Relaxed structures from a DFT study of randomly placed interstitial C atoms in WSi2 (I4/mmm); 3.2 per 100 lattice sites

They can include metastable forms, forms that only their symmetry keeps from distorting, and reference structures, such as a clean host or a free molecule. Many lattices were held, and may come from another functional. Learned potentials proposed many of the starting structures, and made any amorphous part.

A periodic cell (6 C, 126 Si and 63 W atoms), relaxed in PBEsol with the lattice free:
195
Lattice="-11.2109 4.8165 3.9051 6.4549 9.6319 7.9523 1.5467 8.0486 -11.9002" pbc="T T T"
Si -0.056 9.65 -10.564
Si 1.534 8.051 -9.262
Si -1.645 11.237 -9.211
Si 1.568 11.28 -9.195
W -0.081 6.435 -7.974
W -0.05 9.661 -7.937
W 3.139 9.678 -7.942
W -3.22 12.84 -7.893
W -6.489 12.908 -7.941
W -0.023 12.862 -7.911
W 3.197 12.878 -7.898
W -3.155 9.655 -7.786
Si 1.507 8.034 -6.712
Si -8.059 11.258 -6.657
Si -1.622 8.025 -6.612
Si -4.851 11.296 -6.621
Si -1.613 11.268 -6.582
Si 1.548 11.275 -6.63
Si -8.059 14.47 -6.624
Si -4.83 14.473 -6.616
Si -1.628 14.469 -6.595
Si 1.597 14.468 -6.61
Si 3.143 9.825 -5.363
Si -0.016 6.432 -5.295
Si -3.227 6.451 -5.331
Si -0.003 9.649 -5.278
Si -6.458 9.654 -5.318
Si -3.212 9.684 -5.255
Si -6.479 12.874 -5.324
Si -3.225 12.867 -5.295
Si 0.003 12.875 -5.281
Si 3.199 12.868 -5.27
Si -6.435 16.083 -5.307
Si -3.236 16.077 -5.282
Si -0.015 16.067 -5.297
Si 3.202 16.066 -5.294
Si 6.393 16.075 -5.271
W -8.112 11.228 -4.06
W 1.576 4.825 -3.968
W -1.658 4.86 -4.036
W -1.581 8.043 -3.975
W -4.836 8.06 -4.025
W 1.601 11.243 -3.966
W -4.882 11.292 -4.011
W -1.575 11.299 -3.988
W -4.857 14.484 -3.996
W -1.607 14.481 -3.983
W 1.608 14.471 -3.977
W 4.803 14.464 -3.973
W -4.82 17.692 -3.996
W -1.622 17.679 -3.991
W 1.627 8.027 -3.924
Si -9.712 9.632 -2.77
Si -3.234 12.909 -2.756
Si -0.113 3.226 -2.691
Si 0.005 6.438 -2.669
Si -3.263 6.475 -2.732
Si -6.443 9.631 -2.742
Si 0.016 9.618 -2.673
Si -3.219 9.736 -2.681
Si -6.542 12.89 -2.743
Si 0.009 12.899 -2.688
Si 3.205 12.85 -2.664
Si -6.407 16.088 -2.706
Si -3.228 16.068 -2.679
Si -0.039 16.055 -2.693
Si 3.219 16.061 -2.689
Si 6.387 16.085 -2.652
Si 3.218 9.662 -2.604
Si -0.024 19.108 -2.645
Si -4.786 4.849 -1.455
Si -8.103 11.043 -1.475
Si -1.688 5.016 -1.443
Si -8.069 8.066 -1.422
Si -4.822 8.093 -1.373
Si -5.017 11.304 -1.435
Si -1.409 11.278 -1.414
Si 1.599 17.494 -1.398
Si -4.808 17.666 -1.355
Si 1.582 4.794 -1.287
Si -1.632 8.048 -1.318
Si 1.598 8.018 -1.295
Si 1.611 11.238 -1.315
Si 4.807 11.244 -1.3
Si -4.832 14.418 -1.335
Si -1.616 14.441 -1.331
Si 1.605 14.456 -1.329
Si 4.797 14.463 -1.326
Si -1.618 17.667 -1.323
Si 4.78 17.711 -1.313
Si -1.643 20.904 -1.259
C -1.371 3.23 -1.154
C -3.214 11.027 -1.164
C -7.766 12.833 -1.21
C 1.771 19.344 -1.223
W -6.583 6.437 -0.26
W -3.245 6.424 -0.061
W -6.416 16.051 -0.053
W -0.032 0.025 -0.004
W -3.217 3.221 0.013
W -0.031 6.41 0.003
W 3.198 6.425 0.033
W -6.416 9.644 -0.038
W -0.011 9.626 -0.013
W 3.201 9.63 0.004
W -3.194 12.828 0.037
W 0.003 12.848 -0.029
W 3.196 12.859 -0.026
W 6.394 12.855 -0.014
W -3.218 16.04 -0.032
W -0.002 16.073 -0.036
W 3.205 16.083 -0.025
W -3.219 19.266 -0.037
W -0.017 19.263 0.064
W 0.136 3.237 0.197
W -3.197 9.499 0.185
W -6.268 12.834 0.163
C -5.11 6.405 1.135
Si -8.016 8.03 1.25
Si -8.079 5.08 1.298
Si 1.608 8.019 1.316
Si -7.998 11.198 1.316
Si -1.561 11.219 1.336
Si 1.606 11.237 1.285
Si 4.805 11.243 1.299
Si -1.604 14.443 1.277
Si -4.778 14.479 1.321
Si 1.61 14.475 1.274
Si 4.805 14.463 1.289
Si -4.817 17.666 1.255
Si -1.615 17.66 1.282
Si 1.617 17.654 1.334
Si -4.775 4.618 1.384
Si -1.613 4.846 1.357
Si 1.645 4.852 1.371
Si -1.574 7.985 1.354
Si -4.806 11.188 1.373
Si -4.801 8.183 1.462
Si -6.597 3.431 2.526
Si -9.667 6.479 2.639
Si 0.02 9.613 2.643
Si 3.223 9.617 2.627
Si -3.196 12.839 2.642
Si 0.012 12.853 2.604
Si 3.209 12.852 2.6
Si 6.386 12.861 2.642
Si -3.202 16.069 2.61
Si -0.004 16.081 2.604
Si -3.224 19.274 2.584
Si -6.325 6.426 2.691
Si 0.033 6.409 2.677
Si 3.243 6.426 2.683
Si -6.429 9.631 2.67
Si -3.143 9.612 2.727
Si -6.379 12.841 2.683
Si -3.147 6.418 2.764
W -7.979 8.028 3.924
W -1.575 11.237 3.945
W 1.619 11.218 3.894
W 4.791 11.216 3.911
W -4.797 14.472 3.933
W -1.602 14.455 3.896
W 1.617 14.499 3.882
W -1.627 17.679 3.905
W -4.763 8.045 4.028
W -1.539 8.013 3.997
W 1.637 8.017 3.955
W -4.786 11.214 3.962
Si 3.171 12.853 5.139
Si 0.043 9.63 5.249
Si 3.208 9.613 5.225
Si -6.384 12.842 5.241
Si -3.194 12.845 5.221
Si 0.036 12.864 5.161
Si -3.21 16.075 5.209
Si -0.005 16.079 5.171
Si 3.255 6.421 5.289
Si -6.392 9.634 5.268
Si -3.167 9.632 5.287
Si 4.787 11.065 6.505
Si -1.55 11.216 6.544
Si 1.658 11.226 6.534
Si -1.612 14.471 6.476
Si -4.763 11.237 6.588
Si -4.778 14.459 6.553
W 0.143 12.89 7.661
W -3.175 12.858 7.824
W 0.021 9.604 7.886
W 3.237 9.647 7.912
W -6.348 12.845 7.889
W -3.217 16.076 7.875
C -1.389 12.868 9.037
Si -4.748 11.237 9.209
Si 1.553 11.25 9.171
Si -4.744 14.455 9.178

A periodic cell (6 C, 126 Si and 63 W atoms), relaxed in PBEsol with the lattice free:
195
Lattice="-11.2324 4.8164 3.9276 6.4511 9.6295 7.9527 -1.647 8.0253 -11.9014" pbc="T T T"
Si -1.616 8.05 -9.319
Si -8.059 11.24 -9.268
W -6.47 9.624 -7.961
W -3.246 9.648 -7.98
W -0.028 9.626 -7.964
Si -4.838 8.01 -6.672
Si -1.662 8.003 -6.734
Si -8.039 11.242 -6.676
Si -4.842 11.234 -6.67
Si -1.628 11.225 -6.673
Si -11.301 11.265 -6.72
Si -1.42 4.766 -6.552
Si 1.607 14.447 -6.591
Si -3.274 9.613 -5.356
Si -0.005 9.601 -5.354
Si -9.697 9.809 -5.443
Si -3.291 6.329 -5.305
Si 0.027 6.404 -5.332
Si -6.45 9.6 -5.308
Si -6.46 12.848 -5.329
Si -3.223 12.826 -5.338
Si -0.011 12.834 -5.318
Si -9.654 12.853 -5.336
Si -6.41 16.032 -5.26
Si -9.682 16.052 -5.31
Si -3.229 16.052 -5.267
Si -0.013 16.058 -5.266
W -1.645 7.877 -4.217
W -11.243 11.207 -4.053
W -1.603 11.214 -4.074
W -1.609 4.754 -3.961
W -4.813 8.029 -3.97
W -8.052 11.224 -4.024
W 1.579 11.235 -3.98
W -4.868 11.268 -4.03
W -8.063 14.442 -4.014
W -4.84 14.443 -3.997
W -1.6 14.425 -3.988
W 1.588 14.443 -3.97
W -4.822 17.64 -3.953
W -1.621 17.651 -3.953
W -8.002 17.616 -3.936
W -7.91 8.017 -3.798
C -1.64 9.346 -2.796
Si -3.221 12.863 -2.778
Si -0.009 3.208 -2.655
Si -3.217 6.407 -2.676
Si -0.037 6.405 -2.745
Si -9.607 9.641 -2.675
Si -6.409 9.642 -2.658
Si -9.656 12.832 -2.731
Si 0 12.841 -2.69
Si 3.202 12.848 -2.676
Si -6.473 12.883 -2.737
Si -6.434 16.029 -2.669
Si -3.217 16.027 -2.676
Si -0.018 16.05 -2.662
Si -9.661 16.055 -2.707
Si 3.197 16.071 -2.719
Si -6.391 6.398 -2.609
Si 0.173 9.676 -2.6
Si -3.408 9.785 -2.593
Si -6.427 19.263 -2.644
Si -1.659 4.789 -1.358
Si 1.584 8.047 -1.374
Si -8.041 11.232 -1.363
Si -5.031 11.343 -1.415
Si -4.83 14.412 -1.361
Si -8.062 14.452 -1.368
Si 1.569 14.467 -1.352
Si -4.822 17.639 -1.355
Si 1.562 17.688 -1.355
Si -4.81 4.815 -1.291
Si -11.218 7.98 -1.317
Si -7.989 8.016 -1.283
Si -4.776 8.04 -1.286
Si -1.66 8.099 -1.278
Si -1.413 11.263 -1.326
Si 1.631 11.289 -1.289
Si -1.601 14.413 -1.321
Si -1.637 17.644 -1.322
Si -8.036 17.655 -1.344
C -3.221 11.032 -1.148
W -0.019 6.271 -0.228
W 3.193 16.163 -0.218
W -9.626 9.605 -0.087
W -9.653 12.863 -0.078
W -3.251 15.974 -0.061
W -6.433 19.266 -0.052
W -3.249 19.279 -0.058
W -3.217 3.215 0.004
W 0.006 3.201 -0.02
W -9.614 6.42 -0.007
W -6.399 6.413 0.022
W -3.21 6.432 0.022
W -6.392 9.655 -0.012
W 0.045 9.7 0.006
W 3.209 9.656 0.039
W -6.447 12.848 -0.04
W 0.03 12.842 0.042
W 3.247 12.865 -0.047
W -6.446 16.019 -0.047
W -0.014 16.035 0.016
W -3.212 12.829 0.06
W -3.225 9.546 0.258
C 0.033 7.798 1.105
Si -8.062 11.233 1.208
C 3.223 14.678 1.164
Si -4.865 17.64 1.175
Si -1.6 1.623 1.283
Si -8.008 4.823 1.305
Si -4.8 4.82 1.314
Si -1.575 4.831 1.284
Si 1.588 4.855 1.274
Si -8.011 8.017 1.282
Si -4.867 14.417 1.264
Si -1.595 14.418 1.314
Si -8.043 14.47 1.258
Si -1.671 17.645 1.272
Si -4.847 7.998 1.36
Si 1.816 8.072 1.429
Si -4.871 11.234 1.358
Si -1.571 11.215 1.404
Si 1.629 11.258 1.372
Si 1.413 14.414 1.438
Si -1.739 8.059 1.503
Si -9.629 9.576 2.52
Si -3.247 15.841 2.541
Si -3.208 3.213 2.633
Si 0.016 3.225 2.622
Si -9.615 6.431 2.619
Si -6.446 9.605 2.618
Si -6.466 12.887 2.61
Si -6.399 16.069 2.618
Si -6.367 19.271 2.562
Si -6.418 6.421 2.654
Si -3.207 6.401 2.683
Si 0.031 6.484 2.662
Si 3.221 9.685 2.744
Si -3.23 12.84 2.686
Si -0.017 12.818 2.734
Si -0.008 16.088 2.695
Si 3.316 6.419 2.752
Si -3.254 9.666 2.768
Si 0.014 9.688 2.79
Si 3.225 12.801 2.776
C -2.951 17.639 2.779
W -8.174 11.252 3.719
W -11.217 4.846 3.893
W -8.013 4.826 3.938
W -1.584 4.832 3.937
W 1.643 4.832 3.942
W -8.017 8.05 3.942
W -4.807 4.819 3.953
W -4.829 8.027 3.998
W -1.6 8.052 4.035
W 1.662 8.06 4.012
W 1.602 11.249 4.041
W 4.841 11.223 4.014
W -4.882 11.26 3.962
W -1.646 11.269 4.035
W 1.58 14.422 4.026
W -4.826 14.456 3.964
W -1.603 14.458 3.979
W -4.774 17.636 3.996
C -6.738 11.249 5.142
Si -9.624 6.447 5.221
Si -6.418 6.416 5.256
Si -3.19 6.414 5.268
Si 0.023 6.435 5.272
Si -3.225 9.632 5.326
Si 0.017 9.633 5.338
Si 3.238 9.642 5.333
Si 0.001 12.847 5.337
Si 3.223 12.841 5.327
Si -3.215 12.866 5.315
Si -3.165 16.019 5.314
Si -6.396 16.084 5.281
Si -6.372 9.454 5.38
Si -6.364 13.04 5.397
Si 4.843 8.043 6.64
Si 4.839 11.245 6.646
Si -1.568 14.449 6.65
Si -4.745 11.246 6.729
Si -1.587 11.242 6.658
Si 1.623 11.247 6.659
Si -4.757 14.473 6.667
W 3.22 9.65 7.936
W 0.027 12.849 7.954
W -6.355 12.884 7.975
W -3.166 12.866 7.951
Si -1.569 11.236 9.242
Si 1.622 11.242 9.256
Si -4.774 14.468 9.258
Si -3.173 12.858 10.561

A periodic cell (6 C, 126 Si and 63 W atoms), relaxed in PBEsol with the lattice free:
195
Lattice="-4.8667 -4.8556 11.9365 -9.6462 9.6313 0.0032 -6.3874 -9.5905 -7.8665" pbc="T T T"
Si -8.018 -8.026 -6.491
Si -11.219 -4.789 -6.542
Si -14.43 -1.558 -6.521
Si -9.61 -6.406 -5.202
Si -6.388 -6.412 -5.151
Si -12.829 -3.172 -5.197
Si -9.625 -3.194 -5.212
Si -16.03 0.034 -5.171
Si -12.821 0.055 -5.178
W -11.199 -7.995 -3.909
W -8 -8.009 -3.869
W -14.44 -4.791 -3.877
W -11.215 -4.772 -3.917
W -8.01 -4.789 -3.911
W -4.775 -4.766 -3.893
W -17.636 -1.583 -3.868
W -14.431 -1.585 -3.874
W -11.228 -1.569 -3.912
W -8.028 -1.572 -3.933
W -14.443 1.629 -3.86
W -11.378 1.652 -3.696
Si -6.459 0.061 -2.674
Si -9.604 -9.602 -2.594
Si -12.84 -6.403 -2.626
Si -9.614 -6.394 -2.608
Si -6.395 -6.392 -2.576
Si -16.041 -3.179 -2.562
Si -12.833 -3.196 -2.591
Si -9.626 -3.185 -2.608
Si -6.418 -3.209 -2.628
Si -16.041 0.02 -2.568
Si -9.664 -0.006 -2.572
Si -9.68 3.269 -2.558
Si -3.339 -3.112 -2.489
Si -12.868 -0.007 -2.537
Si -12.871 3.294 -2.531
Si -1.432 -1.661 -1.434
Si -5.029 -1.506 -1.392
Si -11.192 -7.996 -1.321
Si -7.994 -8.005 -1.268
Si -11.226 -4.803 -1.286
Si -8.011 -4.795 -1.269
Si -11.247 -1.603 -1.253
Si -8.042 -1.599 -1.279
Si -8.043 1.603 -1.283
Si -4.81 1.587 -1.313
Si -14.443 -4.786 -1.235
Si -4.802 -4.799 -1.219
Si -17.645 -1.596 -1.233
Si -14.456 -1.603 -1.23
Si -14.45 1.62 -1.223
Si -11.274 1.615 -1.189
Si -8.018 4.766 -1.232
C -3.227 -1.761 -1.107
Si -11.271 4.794 -1.144
W -9.587 -9.581 0.023
W -12.843 -6.354 -0.049
W -9.62 -6.393 0.03
W -9.629 -3.203 0.034
W -6.416 -3.194 0.027
W -9.638 -0.005 0.037
W -6.41 -0.011 0.001
W -6.409 3.204 0.015
W -3.225 3.173 0.008
W -6.446 6.422 0.016
W -9.66 9.606 0.009
W -9.635 -12.797 0.101
W -16.125 -6.368 0.149
W -6.425 -6.405 0.063
W -16.063 -3.21 0.08
W -12.835 -3.215 0.057
W -16.061 0.006 0.072
W -12.866 -0.022 0.078
W -3.218 0.004 0.094
W -12.887 3.202 0.108
W -9.627 3.195 0.067
W -9.613 6.381 0.076
W -3.217 -3.329 0.241
Si -11.242 -11.154 1.335
C -12.888 -8.018 1.282
Si -11.035 -8.012 1.337
Si -7.996 -7.991 1.342
Si -11.246 -4.837 1.345
Si -8.032 -4.808 1.349
Si -11.242 -1.616 1.344
Si -8.027 -1.616 1.333
Si -8.015 1.597 1.289
Si -4.822 1.584 1.327
Si -17.705 -4.771 1.444
Si -14.447 -4.832 1.383
Si -4.846 -4.836 1.41
Si -17.649 -1.617 1.378
Si -14.452 -1.612 1.367
Si -4.841 -1.631 1.375
Si -1.565 -1.632 1.377
Si -14.465 1.599 1.379
Si -11.247 1.595 1.371
Si -11.225 4.786 1.418
Si -8.016 4.807 1.353
Si -14.749 -7.98 1.493
Si -9.452 -9.633 2.643
Si -9.619 -0.037 2.642
Si -6.404 -0.045 2.63
Si -6.4 3.221 2.628
Si -13.093 -9.526 2.69
Si -12.867 -6.476 2.742
Si -9.627 -6.427 2.702
Si -6.429 -6.422 2.704
Si -16.053 -3.214 2.726
Si -12.854 -3.232 2.676
Si -9.645 -3.221 2.668
Si -6.435 -3.219 2.692
Si -3.217 -3.23 2.744
Si -16.061 -0.01 2.711
Si -12.841 0.004 2.685
Si -3.212 -0.022 2.686
Si -12.853 3.196 2.721
Si -9.617 3.218 2.664
Si -9.641 6.406 2.701
C -11.301 -9.891 2.812
Si -16.119 -6.372 2.795
Si -19.33 -3.185 2.77
W -7.901 1.59 3.786
W -8.046 -8.038 4.008
W -14.44 -4.854 4.005
W -11.246 -4.863 3.988
W -8.06 -4.793 3.984
W -4.824 -4.817 4.009
W -17.691 -1.614 4.04
W -14.429 -1.585 3.974
W -11.244 -1.606 3.984
W -8.067 -1.615 3.979
W -4.824 -1.622 3.974
W -14.454 1.595 4.023
W -11.225 1.592 3.979
W -11.245 4.779 4.037
W -11.241 -8.1 4.09
W -14.52 -8.041 4.102
W -17.689 -4.791 4.101
W -11.27 -11.362 4.253
Si -12.826 -3.224 5.221
Si -6.455 -0.003 5.232
C -9.388 1.584 5.172
Si -12.836 -6.484 5.331
Si -9.654 -6.439 5.318
Si -6.436 -6.399 5.264
Si -15.999 -3.209 5.331
Si -9.675 -3.229 5.29
Si -6.447 -3.202 5.287
Si -3.221 -3.209 5.308
Si -16.108 -0.001 5.319
Si -12.822 0.007 5.293
Si -12.863 3.206 5.324
Si -12.907 -9.676 5.415
Si -9.617 -9.672 5.404
Si -16.13 -6.416 5.38
Si -19.274 -3.234 5.431
Si -9.72 -0.211 5.408
Si -9.715 3.382 5.424
Si -14.44 -5.014 6.592
Si -8.104 -4.781 6.595
Si -4.814 -4.779 6.608
Si -8.076 -1.628 6.63
Si -4.828 -1.586 6.588
Si -14.443 -1.431 6.553
Si -14.483 1.625 6.638
Si -8.163 1.593 6.632
Si -11.263 -8.047 6.706
Si -8.075 -8.008 6.656
Si -11.307 -4.833 6.65
Si -11.345 -1.653 6.679
Si -17.685 -1.64 6.728
Si -11.33 4.829 6.691
C -14.766 -3.218 6.847
Si -11.345 1.592 6.769
W -6.45 -6.253 7.766
W -6.487 -0.031 7.768
W -9.728 -3.213 7.936
W -16.091 -0.05 7.931
W -9.697 -6.398 7.955
W -12.94 -3.23 8.028
W -6.446 -3.156 7.962
W -9.734 -0.059 8.028
W -12.913 -0.047 8.003
W -12.922 3.2 8.013
C -16.067 1.793 9.086
Si -8.054 -4.789 9.181
Si -4.883 -4.806 9.26
Si -11.314 -1.654 9.315
Si -8.074 -1.624 9.271
Si -11.314 1.582 9.329
Si -14.291 1.483 9.413
Si -6.466 -3.259 10.642
Si -9.725 -0.086 10.663
Si -12.902 3.21 10.669
